Relaxed structures from a DFT study of an adlayer of NH3 on Ni/Si-terminated NiSi(010) (axes b < a < c)

They can include metastable forms and reference structures, such as a clean host or a free molecule. Learned potentials proposed many of the starting structures, and made any amorphous part.

A slab (H3NNi40Si40), relaxed in rev-vdW-DF2 with the first 32 atoms held:
84
Lattice="11.2008 0 0 -5.6004 10.3126 0 0 0 22.5" pbc="T T F"
Ni 1.742 0.04 6
Ni 7.342 0.04 6
Si -0.473 0.931 6
Si 5.128 0.931 6
Ni 1.058 2.618 6
Ni 6.659 2.618 6
Si 3.273 3.509 6
Si 8.873 3.509 6
Ni 1.742 5.196 6
Ni 7.343 5.196 6
Si -0.473 6.087 6
Si 5.128 6.087 6
Ni 1.058 7.774 6
Ni 6.659 7.774 6
Si -2.328 8.666 6
Si 3.273 8.666 6
Si 2.328 1.647 7.682
Si 7.928 1.647 7.682
Ni -1.058 2.538 7.682
Ni 4.542 2.538 7.682
Si 0.473 4.225 7.682
Si 6.073 4.225 7.682
Ni -1.742 5.117 7.682
Ni 3.858 5.117 7.682
Si -3.273 6.803 7.682
Si 2.328 6.803 7.682
Ni -1.058 7.695 7.682
Ni 4.542 7.695 7.682
Si 0.473 9.382 7.682
Si 6.073 9.382 7.682
Ni -1.742 10.273 7.682
Ni 3.858 10.273 7.682
Ni 1.754 0.045 9.346
Ni 7.346 0.051 9.344
Si -0.453 0.933 9.339
Si 5.137 0.938 9.339
Ni 1.049 2.632 9.349
Ni 6.656 2.629 9.348
Si 3.254 3.515 9.347
Si 5.151 6.098 9.342
Si 3.272 8.681 9.344
Si 8.867 3.521 9.355
Ni 1.726 5.207 9.399
Ni 7.353 5.208 9.373
Si -0.485 6.105 9.365
Ni 1.052 7.786 9.372
Ni 6.671 7.787 9.359
Si -2.323 8.656 9.367
Si 2.32 1.636 11.034
Si 7.926 1.629 11.034
Ni -1.085 2.528 11.016
Ni 4.509 2.522 11.011
Si 6.039 4.199 11.023
Ni 3.882 5.122 11.004
Si 2.398 6.839 11.013
Ni 4.561 7.719 11.005
Si 0.451 9.396 11.021
Si 6.093 9.392 11.044
Ni -1.736 10.281 11.007
Ni 3.891 10.287 11.01
Si 0.437 4.193 11.054
Ni -1.725 5.129 11.071
Si -3.27 6.81 11.075
Ni -1.089 7.708 11.106
Ni 1.78 5.243 12.493
Ni 1.128 7.851 12.537
Ni 1.721 0.103 12.609
Ni 7.336 0.057 12.57
Ni 1.06 2.649 12.591
Ni 6.616 2.617 12.562
Si 8.733 3.449 12.637
Ni 7.305 5.199 12.552
Si -0.31 6.118 12.626
Si 5.21 6.079 12.643
Ni 6.663 7.827 12.612
Si -0.419 0.922 12.684
Si 5.177 0.873 12.686
Si 3.193 3.486 12.651
Si -2.408 8.717 12.714
Si 3.26 8.675 12.685
N -1.102 5.948 14.421
H -2.055 6.356 14.418
H -1.189 4.955 14.686
H -0.523 6.442 15.113

A slab (H3NNi40Si40), relaxed in rev-vdW-DF2 with the first 32 atoms held:
84
Lattice="11.2008 0 0 -5.6004 10.3126 0 0 0 22.5" pbc="T T F"
Ni 1.742 0.04 6
Ni 7.342 0.04 6
Si -0.473 0.931 6
Si 5.128 0.931 6
Ni 1.058 2.618 6
Ni 6.659 2.618 6
Si 3.273 3.509 6
Si 8.873 3.509 6
Ni 1.742 5.196 6
Ni 7.343 5.196 6
Si -0.473 6.087 6
Si 5.128 6.087 6
Ni 1.058 7.774 6
Ni 6.659 7.774 6
Si -2.328 8.666 6
Si 3.273 8.666 6
Si 2.328 1.647 7.682
Si 7.928 1.647 7.682
Ni -1.058 2.538 7.682
Ni 4.542 2.538 7.682
Si 0.473 4.225 7.682
Si 6.073 4.225 7.682
Ni -1.742 5.117 7.682
Ni 3.858 5.117 7.682
Si -3.273 6.803 7.682
Si 2.328 6.803 7.682
Ni -1.058 7.695 7.682
Ni 4.542 7.695 7.682
Si 0.473 9.382 7.682
Si 6.073 9.382 7.682
Ni -1.742 10.273 7.682
Ni 3.858 10.273 7.682
Si 5.155 0.944 9.331
Si 3.261 3.519 9.344
Si -0.46 6.091 9.343
Si 5.136 6.109 9.348
Ni 1.062 7.786 9.345
Ni 6.652 7.79 9.345
Si -2.355 8.665 9.338
Ni 1.736 0.043 9.374
Ni 7.358 0.046 9.353
Si -0.462 0.92 9.357
Ni 1.049 2.628 9.351
Ni 6.664 2.634 9.358
Si 8.864 3.522 9.352
Ni 1.742 5.207 9.359
Ni 7.34 5.22 9.376
Si 3.277 8.667 9.358
Si 7.95 1.621 11.045
Si 2.343 1.662 11.021
Ni -1.068 2.535 11.018
Ni 4.523 2.548 11.018
Si 0.45 4.224 11.036
Si 6.065 4.209 11.032
Ni -1.74 5.145 11.02
Ni 3.87 5.136 11.007
Ni -1.075 7.703 10.979
Si 0.467 9.373 11.022
Ni -1.718 10.291 10.974
Ni 3.892 10.256 11.048
Si 2.312 6.809 11.051
Si -3.296 6.855 11.099
Ni 4.518 7.692 11.061
Si 6.105 9.299 11.096
Ni 1.796 0.083 12.548
Ni 7.313 0.065 12.582
Si -0.354 0.918 12.637
Ni 6.658 2.636 12.568
Ni 1.072 2.662 12.574
Ni 1.725 5.23 12.577
Ni 7.352 5.208 12.567
Si 5.245 6.059 12.617
Ni 1.013 7.814 12.59
Si 5.182 0.906 12.652
Si 3.2 3.505 12.663
Si 8.796 3.472 12.651
Si -0.416 6.067 12.66
Si 3.149 8.634 12.696
Si -2.292 8.685 12.666
Ni 6.753 7.821 12.819
N 6.172 8.242 14.77
H 5.178 8.501 14.804
H -4.494 9.031 15.147
H 6.308 7.439 15.392

A slab (H12N4Ni40Si40), relaxed in rev-vdW-DF2 with the first 32 atoms held:
96
Lattice="11.2008 0 0 -5.6004 10.3126 0 0 0 22.5" pbc="T T F"
Ni 1.742 0.04 6
Ni 7.342 0.04 6
Si -0.473 0.931 6
Si 5.128 0.931 6
Ni 1.058 2.618 6
Ni 6.659 2.618 6
Si 3.273 3.509 6
Si 8.873 3.509 6
Ni 1.742 5.196 6
Ni 7.343 5.196 6
Si -0.473 6.087 6
Si 5.128 6.087 6
Ni 1.058 7.774 6
Ni 6.659 7.774 6
Si -2.328 8.666 6
Si 3.273 8.666 6
Si 2.328 1.647 7.682
Si 7.928 1.647 7.682
Ni -1.058 2.538 7.682
Ni 4.542 2.538 7.682
Si 0.473 4.225 7.682
Si 6.073 4.225 7.682
Ni -1.742 5.117 7.682
Ni 3.858 5.117 7.682
Si -3.273 6.803 7.682
Si 2.328 6.803 7.682
Ni -1.058 7.695 7.682
Ni 4.542 7.695 7.682
Si 0.473 9.382 7.682
Si 6.073 9.382 7.682
Ni -1.742 10.273 7.682
Ni 3.858 10.273 7.682
Si -0.474 0.94 9.346
Si 5.127 0.94 9.346
Si -0.474 6.096 9.346
Si 5.127 6.096 9.346
Ni 1.741 0.052 9.383
Ni 7.341 0.052 9.383
Ni 1.052 2.625 9.355
Ni 6.652 2.625 9.355
Si 3.275 3.516 9.361
Si 8.876 3.516 9.361
Ni 1.741 5.208 9.383
Ni 7.341 5.208 9.383
Ni 1.052 7.781 9.355
Ni 6.652 7.781 9.355
Si -2.325 8.672 9.361
Si 3.275 8.672 9.361
Si 2.373 1.673 11.029
Si 7.973 1.673 11.029
Si 0.433 4.204 11.011
Si 6.033 4.204 11.011
Ni -1.721 5.124 11.046
Ni 3.88 5.124 11.046
Si -3.228 6.83 11.029
Si 2.372 6.83 11.029
Si 0.433 9.361 11.011
Si 6.033 9.361 11.011
Ni -1.721 10.28 11.046
Ni 3.879 10.28 11.046
Ni -1.074 2.529 11.058
Ni 4.526 2.529 11.058
Ni -1.074 7.685 11.058
Ni 4.526 7.685 11.058
Ni 1.73 0.068 12.489
Ni 7.33 0.068 12.49
Ni 1.73 5.225 12.49
Ni 7.33 5.225 12.489
Si -0.341 0.947 12.618
Si 5.259 0.947 12.618
Ni 1.087 2.676 12.55
Ni 6.687 2.676 12.55
Si -0.341 6.103 12.618
Si 5.259 6.103 12.618
Ni 1.087 7.833 12.551
Ni 6.687 7.833 12.55
Si 3.192 3.516 12.697
Si 8.792 3.516 12.697
Si -2.409 8.672 12.697
Si 3.192 8.672 12.697
N 4.444 0.816 14.409
N 10.045 0.815 14.409
H 3.571 1.378 14.411
H 9.172 1.377 14.411
N -1.156 5.971 14.409
N 4.444 5.972 14.409
H -2.028 6.534 14.412
H 3.573 6.537 14.411
H -1.408 4.983 14.603
H 4.191 4.985 14.603
H -1.407 10.14 14.604
H 4.193 10.139 14.603
H -0.506 1.18 15.117
H 5.094 1.182 15.116
H -0.505 6.335 15.117
H 5.095 6.336 15.116

A slab (H12N4Ni40Si40), relaxed in rev-vdW-DF2 with the first 32 atoms held:
96
Lattice="11.2008 0 0 -5.6004 10.3126 0 0 0 22.5" pbc="T T F"
Ni 1.742 0.04 6
Ni 7.342 0.04 6
Si -0.473 0.931 6
Si 5.128 0.931 6
Ni 1.058 2.618 6
Ni 6.659 2.618 6
Si 3.273 3.509 6
Si 8.873 3.509 6
Ni 1.742 5.196 6
Ni 7.343 5.196 6
Si -0.473 6.087 6
Si 5.128 6.087 6
Ni 1.058 7.774 6
Ni 6.659 7.774 6
Si -2.328 8.666 6
Si 3.273 8.666 6
Si 2.328 1.647 7.682
Si 7.928 1.647 7.682
Ni -1.058 2.538 7.682
Ni 4.542 2.538 7.682
Si 0.473 4.225 7.682
Si 6.073 4.225 7.682
Ni -1.742 5.117 7.682
Ni 3.858 5.117 7.682
Si -3.273 6.803 7.682
Si 2.328 6.803 7.682
Ni -1.058 7.695 7.682
Ni 4.542 7.695 7.682
Si 0.473 9.382 7.682
Si 6.073 9.382 7.682
Ni -1.742 10.273 7.682
Ni 3.858 10.273 7.682
Si -0.474 0.94 9.346
Si 5.127 0.94 9.346
Si -0.474 6.096 9.346
Si 5.127 6.096 9.346
Ni 1.741 0.052 9.383
Ni 7.341 0.052 9.383
Ni 1.052 2.625 9.355
Ni 6.652 2.625 9.355
Si 3.275 3.516 9.361
Si 8.875 3.516 9.36
Ni 1.741 5.208 9.383
Ni 7.341 5.208 9.383
Ni 1.052 7.781 9.355
Ni 6.652 7.781 9.355
Si -2.325 8.672 9.361
Si 3.275 8.672 9.361
Si 2.372 1.673 11.029
Si 7.973 1.673 11.029
Si 0.432 4.205 11.011
Si 6.033 4.204 11.011
Ni -1.721 5.124 11.045
Ni 3.879 5.124 11.046
Si -3.228 6.83 11.029
Si 2.373 6.83 11.029
Si 0.432 9.361 11.011
Si 6.033 9.361 11.011
Ni -1.721 10.28 11.046
Ni 3.88 10.28 11.045
Ni -1.074 2.529 11.058
Ni 4.526 2.529 11.059
Ni -1.075 7.685 11.058
Ni 4.526 7.685 11.058
Ni 1.729 0.069 12.49
Ni 7.33 0.068 12.489
Ni 1.729 5.225 12.49
Ni 7.33 5.225 12.489
Si -0.342 0.948 12.618
Si 5.259 0.947 12.618
Ni 1.086 2.677 12.551
Ni 6.687 2.676 12.55
Si -0.341 6.104 12.618
Si 5.259 6.104 12.618
Ni 1.087 7.833 12.55
Ni 6.687 7.833 12.55
Si 3.191 3.516 12.697
Si 8.792 3.517 12.695
Si -2.409 8.673 12.696
Si 3.192 8.672 12.697
N 4.444 0.815 14.409
N 10.038 0.819 14.407
H 3.572 1.379 14.411
H 9.153 1.364 14.397
N -1.159 5.974 14.408
N 4.443 5.972 14.409
H -2.034 6.534 14.405
H 3.569 6.532 14.409
H -1.409 4.986 14.604
H 4.193 4.984 14.604
H -1.408 10.14 14.603
H 4.203 10.141 14.61
H -0.525 1.205 15.113
H 5.095 1.18 15.116
H -0.513 6.344 15.115
H 5.092 6.34 15.116

A slab (H12N4Ni40Si40), relaxed in rev-vdW-DF2 with the first 32 atoms held:
96
Lattice="11.2008 0 0 -5.6004 10.3126 0 0 0 22.5" pbc="T T F"
Ni 1.742 0.04 6
Ni 7.342 0.04 6
Si -0.473 0.931 6
Si 5.128 0.931 6
Ni 1.058 2.618 6
Ni 6.659 2.618 6
Si 3.273 3.509 6
Si 8.873 3.509 6
Ni 1.742 5.196 6
Ni 7.343 5.196 6
Si -0.473 6.087 6
Si 5.128 6.087 6
Ni 1.058 7.774 6
Ni 6.659 7.774 6
Si -2.328 8.666 6
Si 3.273 8.666 6
Si 2.328 1.647 7.682
Si 7.928 1.647 7.682
Ni -1.058 2.538 7.682
Ni 4.542 2.538 7.682
Si 0.473 4.225 7.682
Si 6.073 4.225 7.682
Ni -1.742 5.117 7.682
Ni 3.858 5.117 7.682
Si -3.273 6.803 7.682
Si 2.328 6.803 7.682
Ni -1.058 7.695 7.682
Ni 4.542 7.695 7.682
Si 0.473 9.382 7.682
Si 6.073 9.382 7.682
Ni -1.742 10.273 7.682
Ni 3.858 10.273 7.682
Ni 7.365 0.047 9.343
Si -0.468 0.938 9.346
Si 5.155 0.948 9.318
Ni 6.657 2.633 9.349
Si -2.348 8.645 9.339
Ni 1.735 0.047 9.358
Ni 1.056 2.635 9.386
Si 3.287 3.538 9.362
Si 8.864 3.516 9.359
Ni 1.742 5.215 9.417
Ni 7.325 5.202 9.402
Si -0.491 6.115 9.352
Si 5.122 6.082 9.368
Ni 1.063 7.782 9.354
Ni 6.645 7.775 9.361
Si 3.296 8.67 9.362
Ni -1.733 10.266 10.928
Si 2.389 1.647 10.998
Si 7.946 1.627 11.033
Ni 4.534 2.514 11.039
Si 0.359 4.234 10.993
Ni -1.77 5.132 11.049
Si 2.398 6.848 11.026
Si 0.435 9.381 10.968
Si 6.078 9.365 11.037
Ni 3.898 10.268 11.045
Ni -1.105 2.523 11.057
Si 6.066 4.165 11.075
Ni 3.92 5.139 11.123
Si -3.251 6.843 11.052
Ni -1.099 7.707 11.064
Ni 4.56 7.698 11.078
Ni 7.318 0.022 12.502
Ni 1.762 0.112 12.522
Ni 1.052 2.682 12.462
Ni 1.702 5.243 12.453
Ni 1.074 7.84 12.511
Si -0.349 0.953 12.618
Ni 6.641 2.553 12.585
Si 3.129 3.523 12.584
Ni 7.33 5.237 12.556
Si -0.362 6.122 12.599
Ni 6.792 7.9 12.63
Si 5.193 0.774 12.665
Si 8.72 3.476 12.672
Si 5.31 6.183 12.653
Si 3.202 8.668 12.709
Si -2.265 8.818 12.764
H 3.409 5.91 14.331
H -2.095 6.505 14.349
N 10.025 0.83 14.4
H 9.136 1.368 14.387
N 3.884 3.105 14.381
H 4.885 3.373 14.437
N -1.189 5.995 14.376
N 4.395 6.22 14.449
H 3.872 2.07 14.467
H -1.391 5.004 14.598
H 4.193 10.149 14.597
H 4.367 7.216 14.726
H -0.544 1.215 15.113
H 3.325 3.518 15.141
H -0.575 6.419 15.083
H 4.888 5.671 15.164

A slab (H12N4Ni40Si40), relaxed in rev-vdW-DF2 with the first 32 atoms held:
96
Lattice="11.2008 0 0 -5.6004 10.3126 0 0 0 22.5" pbc="T T F"
Ni 1.742 0.04 6
Ni 7.342 0.04 6
Si -0.473 0.931 6
Si 5.128 0.931 6
Ni 1.058 2.618 6
Ni 6.659 2.618 6
Si 3.273 3.509 6
Si 8.873 3.509 6
Ni 1.742 5.196 6
Ni 7.343 5.196 6
Si -0.473 6.087 6
Si 5.128 6.087 6
Ni 1.058 7.774 6
Ni 6.659 7.774 6
Si -2.328 8.666 6
Si 3.273 8.666 6
Si 2.328 1.647 7.682
Si 7.928 1.647 7.682
Ni -1.058 2.538 7.682
Ni 4.542 2.538 7.682
Si 0.473 4.225 7.682
Si 6.073 4.225 7.682
Ni -1.742 5.117 7.682
Ni 3.858 5.117 7.682
Si -3.273 6.803 7.682
Si 2.328 6.803 7.682
Ni -1.058 7.695 7.682
Ni 4.542 7.695 7.682
Si 0.473 9.382 7.682
Si 6.073 9.382 7.682
Ni -1.742 10.273 7.682
Ni 3.858 10.273 7.682
Si 5.131 0.962 9.332
Si -0.481 6.114 9.348
Ni 6.647 7.781 9.349
Si -2.354 8.652 9.34
Ni 1.728 0.045 9.37
Ni 7.363 0.052 9.368
Si -0.474 0.925 9.363
Ni 1.054 2.628 9.389
Ni 6.662 2.633 9.351
Si 3.277 3.523 9.351
Si 8.876 3.512 9.36
Ni 1.742 5.207 9.391
Ni 7.345 5.199 9.362
Si 5.136 6.083 9.357
Ni 1.069 7.792 9.387
Si 3.302 8.688 9.359
Si 7.968 1.643 11.023
Si 2.367 1.655 11.023
Ni 4.52 2.533 11.046
Si 0.388 4.24 10.999
Si 6.067 4.195 11.049
Ni -1.754 5.126 11.033
Si 2.415 6.814 11.002
Si 0.37 9.419 10.96
Ni -1.771 10.275 10.962
Ni -1.076 2.523 11.065
Ni 3.906 5.122 11.068
Si -3.281 6.807 11.052
Ni -1.119 7.704 11.052
Ni 4.568 7.699 11.055
Si 6.114 9.339 11.077
Ni 3.929 10.276 11.117
Ni 1.04 7.838 12.425
Ni 7.282 0.052 12.481
Ni 6.655 2.574 12.544
Ni 1.085 2.721 12.51
Ni 1.707 5.271 12.482
Ni 1.759 0.121 12.588
Si 3.169 3.564 12.618
Ni 7.34 5.198 12.562
Si -0.384 6.124 12.596
Si 3.126 8.676 12.586
Si 5.171 0.834 12.681
Si -0.321 0.993 12.652
Si 8.755 3.476 12.676
Si 5.286 6.083 12.672
Ni 6.744 7.819 12.651
Si -2.352 8.746 12.718
H 8.98 0.82 14.347
H -2.122 6.532 14.337
N 3.998 3.376 14.391
H 4.928 3.838 14.374
N -1.215 6.024 14.373
N 3.815 8.245 14.402
N 9.985 1.061 14.458
H 3.822 7.206 14.459
H 4.806 8.526 14.516
H 4.15 2.37 14.591
H -1.417 5.034 14.601
H 10.034 2.047 14.759
H 3.404 3.807 15.111
H -0.605 6.454 15.08
H 3.207 8.631 15.139
H 10.445 0.466 15.157

A slab (H18N6Ni40Si40), relaxed in rev-vdW-DF2 with the first 32 atoms held:
104
Lattice="11.2008 0 0 -5.6004 10.3126 0 0 0 22.5" pbc="T T F"
Ni 1.742 0.04 6
Ni 7.342 0.04 6
Si -0.473 0.931 6
Si 5.128 0.931 6
Ni 1.058 2.618 6
Ni 6.659 2.618 6
Si 3.273 3.509 6
Si 8.873 3.509 6
Ni 1.742 5.196 6
Ni 7.343 5.196 6
Si -0.473 6.087 6
Si 5.128 6.087 6
Ni 1.058 7.774 6
Ni 6.659 7.774 6
Si -2.328 8.666 6
Si 3.273 8.666 6
Si 2.328 1.647 7.682
Si 7.928 1.647 7.682
Ni -1.058 2.538 7.682
Ni 4.542 2.538 7.682
Si 0.473 4.225 7.682
Si 6.073 4.225 7.682
Ni -1.742 5.117 7.682
Ni 3.858 5.117 7.682
Si -3.273 6.803 7.682
Si 2.328 6.803 7.682
Ni -1.058 7.695 7.682
Ni 4.542 7.695 7.682
Si 0.473 9.382 7.682
Si 6.073 9.382 7.682
Ni -1.742 10.273 7.682
Ni 3.858 10.273 7.682
Si -0.467 0.914 9.345
Si 5.136 0.951 9.333
Ni 1.05 2.62 9.339
Ni 6.648 2.63 9.335
Si 8.849 3.515 9.348
Si -0.454 6.099 9.322
Ni 6.637 7.779 9.326
Si -2.35 8.671 9.344
Ni 1.73 0.047 9.408
Ni 7.348 0.062 9.389
Si 3.285 3.513 9.362
Ni 1.754 5.206 9.379
Ni 7.325 5.214 9.418
Si 5.125 6.081 9.355
Ni 1.063 7.784 9.353
Si 3.284 8.67 9.368
Si 2.364 1.701 11.019
Ni -1.074 2.52 10.999
Si 0.419 4.204 10.978
Ni -1.731 5.16 10.996
Si 2.391 6.814 11.033
Ni -1.083 7.695 11.008
Si 0.432 9.362 10.988
Ni -1.72 10.3 11.013
Ni 3.882 10.268 11.049
Si 7.951 1.693 11.068
Ni 4.528 2.519 11.082
Si 6.077 4.124 11.074
Ni 3.896 5.094 11.062
Si -3.275 6.884 11.055
Ni 4.54 7.658 11.075
Si 6.06 9.288 11.063
Ni 7.335 0.037 12.476
Ni 1.742 0.092 12.465
Ni 1.045 2.69 12.534
Ni 1.709 5.21 12.467
Ni 7.371 5.227 12.478
Ni 1.076 7.832 12.514
Si 5.289 0.938 12.595
Si -0.355 0.951 12.591
Si 8.891 3.564 12.636
Si -0.353 6.111 12.573
Si 5.287 6.087 12.609
Si -2.353 8.705 12.645
Si 3.161 3.484 12.737
Si 3.194 8.654 12.723
Ni 6.782 2.642 12.76
Ni 6.747 7.811 12.762
H 9.115 1.582 14.254
H -2.066 6.523 14.345
N 4.479 0.737 14.392
N 9.931 0.94 14.359
H 3.822 5.085 14.413
N -1.151 6.032 14.379
N 4.345 5.989 14.372
H 3.641 6.762 14.367
H -1.549 10.097 14.431
H 3.716 1.437 14.494
H -1.32 5.042 14.634
H 3.958 10.306 14.572
N 6.219 3.21 14.715
N 6.203 8.38 14.718
H 5.193 3.339 14.76
H 6.667 4.136 14.765
H 5.179 8.521 14.768
H -4.541 9.298 14.805
H 5.177 0.842 15.137
H -0.654 1.294 15.102
H -0.525 6.496 15.051
H 4.959 6.084 15.19
H 6.535 2.657 15.521
H 6.512 7.794 15.504

A slab (H18N6Ni40Si40), relaxed in rev-vdW-DF2 with the first 32 atoms held:
104
Lattice="11.2008 0 0 -5.6004 10.3126 0 0 0 22.5" pbc="T T F"
Ni 1.742 0.04 6
Ni 7.342 0.04 6
Si -0.473 0.931 6
Si 5.128 0.931 6
Ni 1.058 2.618 6
Ni 6.659 2.618 6
Si 3.273 3.509 6
Si 8.873 3.509 6
Ni 1.742 5.196 6
Ni 7.343 5.196 6
Si -0.473 6.087 6
Si 5.128 6.087 6
Ni 1.058 7.774 6
Ni 6.659 7.774 6
Si -2.328 8.666 6
Si 3.273 8.666 6
Si 2.328 1.647 7.682
Si 7.928 1.647 7.682
Ni -1.058 2.538 7.682
Ni 4.542 2.538 7.682
Si 0.473 4.225 7.682
Si 6.073 4.225 7.682
Ni -1.742 5.117 7.682
Ni 3.858 5.117 7.682
Si -3.273 6.803 7.682
Si 2.328 6.803 7.682
Ni -1.058 7.695 7.682
Ni 4.542 7.695 7.682
Si 0.473 9.382 7.682
Si 6.073 9.382 7.682
Ni -1.742 10.273 7.682
Ni 3.858 10.273 7.682
Si -0.462 0.914 9.343
Si 5.139 0.914 9.343
Ni 1.048 2.619 9.348
Ni 6.648 2.619 9.348
Si 3.262 3.523 9.349
Si 8.862 3.523 9.349
Si -0.469 6.109 9.335
Si 5.131 6.109 9.335
Ni 1.052 7.787 9.33
Ni 6.653 7.787 9.33
Ni 1.743 0.035 9.398
Ni 7.344 0.035 9.398
Ni 1.734 5.228 9.396
Ni 7.335 5.228 9.396
Si -2.326 8.662 9.362
Si 3.274 8.662 9.361
Si 2.393 1.651 10.999
Si 7.993 1.651 11
Ni -1.063 2.514 11.02
Ni 4.538 2.514 11.021
Si 0.409 4.207 10.992
Si 6.01 4.207 10.992
Ni -1.74 5.158 11.008
Ni 3.86 5.158 11.008
Si -3.275 6.893 11.085
Si 2.326 6.893 11.085
Ni -1.081 7.682 11.063
Ni 4.52 7.683 11.062
Si 0.481 9.283 11.061
Si 6.082 9.283 11.061
Ni -1.697 10.254 11.053
Ni 3.903 10.254 11.053
Ni 1.75 0.077 12.485
Ni 7.35 0.077 12.485
Ni 1.09 2.663 12.502
Ni 6.69 2.663 12.503
Ni 1.727 5.21 12.455
Ni 7.327 5.21 12.456
Si -0.34 0.951 12.603
Si 5.261 0.951 12.604
Si 3.183 3.516 12.603
Si 8.784 3.516 12.603
Si -0.329 6.092 12.584
Si 5.272 6.092 12.584
Ni 1.123 7.825 12.763
Ni 6.723 7.825 12.763
Si -2.343 8.692 12.754
Si 3.257 8.692 12.754
H 3.587 1.64 14.329
H 9.19 1.642 14.331
N 4.388 0.977 14.394
N 9.989 0.977 14.395
H -1.639 4.941 14.38
H 3.959 4.942 14.38
N -1.162 5.869 14.364
N 4.436 5.871 14.363
H -1.888 6.609 14.465
H 3.709 6.61 14.461
H 4.005 0.037 14.62
H 9.604 0.038 14.619
N 0.62 8.331 14.753
N 6.221 8.332 14.753
H -0.4 8.476 14.839
H 5.2 8.478 14.838
H -4.511 9.241 14.854
H 1.089 9.241 14.854
H -0.554 1.307 15.113
H 5.044 1.31 15.113
H -0.472 5.927 15.121
H 5.124 5.931 15.122
H 0.953 7.721 15.509
H 6.552 7.721 15.509

A slab (H18N6Ni40Si40), relaxed in rev-vdW-DF2 with the first 32 atoms held:
104
Lattice="11.2008 0 0 -5.6004 10.3126 0 0 0 22.5" pbc="T T F"
Ni 1.742 0.04 6
Ni 7.342 0.04 6
Si -0.473 0.931 6
Si 5.128 0.931 6
Ni 1.058 2.618 6
Ni 6.659 2.618 6
Si 3.273 3.509 6
Si 8.873 3.509 6
Ni 1.742 5.196 6
Ni 7.343 5.196 6
Si -0.473 6.087 6
Si 5.128 6.087 6
Ni 1.058 7.774 6
Ni 6.659 7.774 6
Si -2.328 8.666 6
Si 3.273 8.666 6
Si 2.328 1.647 7.682
Si 7.928 1.647 7.682
Ni -1.058 2.538 7.682
Ni 4.542 2.538 7.682
Si 0.473 4.225 7.682
Si 6.073 4.225 7.682
Ni -1.742 5.117 7.682
Ni 3.858 5.117 7.682
Si -3.273 6.803 7.682
Si 2.328 6.803 7.682
Ni -1.058 7.695 7.682
Ni 4.542 7.695 7.682
Si 0.473 9.382 7.682
Si 6.073 9.382 7.682
Ni -1.742 10.273 7.682
Ni 3.858 10.273 7.682
Ni 1.754 0.047 9.337
Si -0.444 0.935 9.321
Si 5.133 0.917 9.35
Ni 6.634 2.623 9.318
Si 8.834 3.518 9.338
Si -0.465 6.112 9.331
Si 5.142 6.082 9.345
Ni 1.059 7.785 9.339
Si -2.323 8.666 9.348
Ni 7.338 0.051 9.379
Ni 1.061 2.625 9.362
Si 3.277 3.503 9.369
Ni 1.75 5.22 9.394
Ni 7.324 5.209 9.421
Ni 6.659 7.795 9.36
Si 3.263 8.669 9.352
Ni 9.485 0.001 10.986
Si 2.35 1.591 11.048
Ni -1.116 2.544 10.997
Ni 4.537 2.464 11.047
Si 0.4 4.222 10.972
Ni 3.885 5.114 11.035
Ni -1.734 5.157 11.012
Si -3.24 6.873 11.039
Ni 4.566 7.713 11.004
Ni -1.729 10.231 11.024
Si 7.888 1.687 11.051
Si 6.047 4.111 11.087
Si 2.376 6.862 11.075
Ni -1.07 7.689 11.064
Si 0.493 9.296 11.054
Si -5.097 9.418 11.056
Ni 7.377 0.043 12.495
Ni 1.031 2.693 12.47
Ni 1.742 5.187 12.457
Ni 7.335 5.256 12.47
Si -0.42 0.989 12.581
Si 8.784 3.536 12.612
Si -0.295 6.113 12.584
Si 5.254 6.122 12.58
Ni 6.681 7.862 12.588
Si 3.326 8.719 12.641
Ni 1.667 0.11 12.719
Si 5.228 0.81 12.672
Si 3.171 3.452 12.65
Ni 6.702 2.59 12.76
Ni 1.207 7.809 12.772
Si -2.376 8.684 12.771
H 3.45 6.623 14.214
H 8.958 1.323 14.259
N 4.314 6.048 14.33
N 9.924 0.947 14.373
H -1.653 5.011 14.373
N -1.141 5.92 14.36
H 4.004 5.081 14.543
H -1.84 6.687 14.463
H 3.37 0.571 14.614
H -0.421 8.638 14.634
N 2.337 0.608 14.651
N 6.095 3.034 14.725
H 5.068 3.135 14.708
N 0.589 8.403 14.683
H 4.25 10.278 14.691
H 1.082 9.292 14.833
H 2.074 1.57 14.9
H -0.758 1.53 15.045
H 6.526 3.921 15.015
H -0.449 5.95 15.117
H 4.892 6.446 15.081
H 6.329 2.307 15.409
H -3.579 10.266 15.375
H 0.769 7.8 15.495
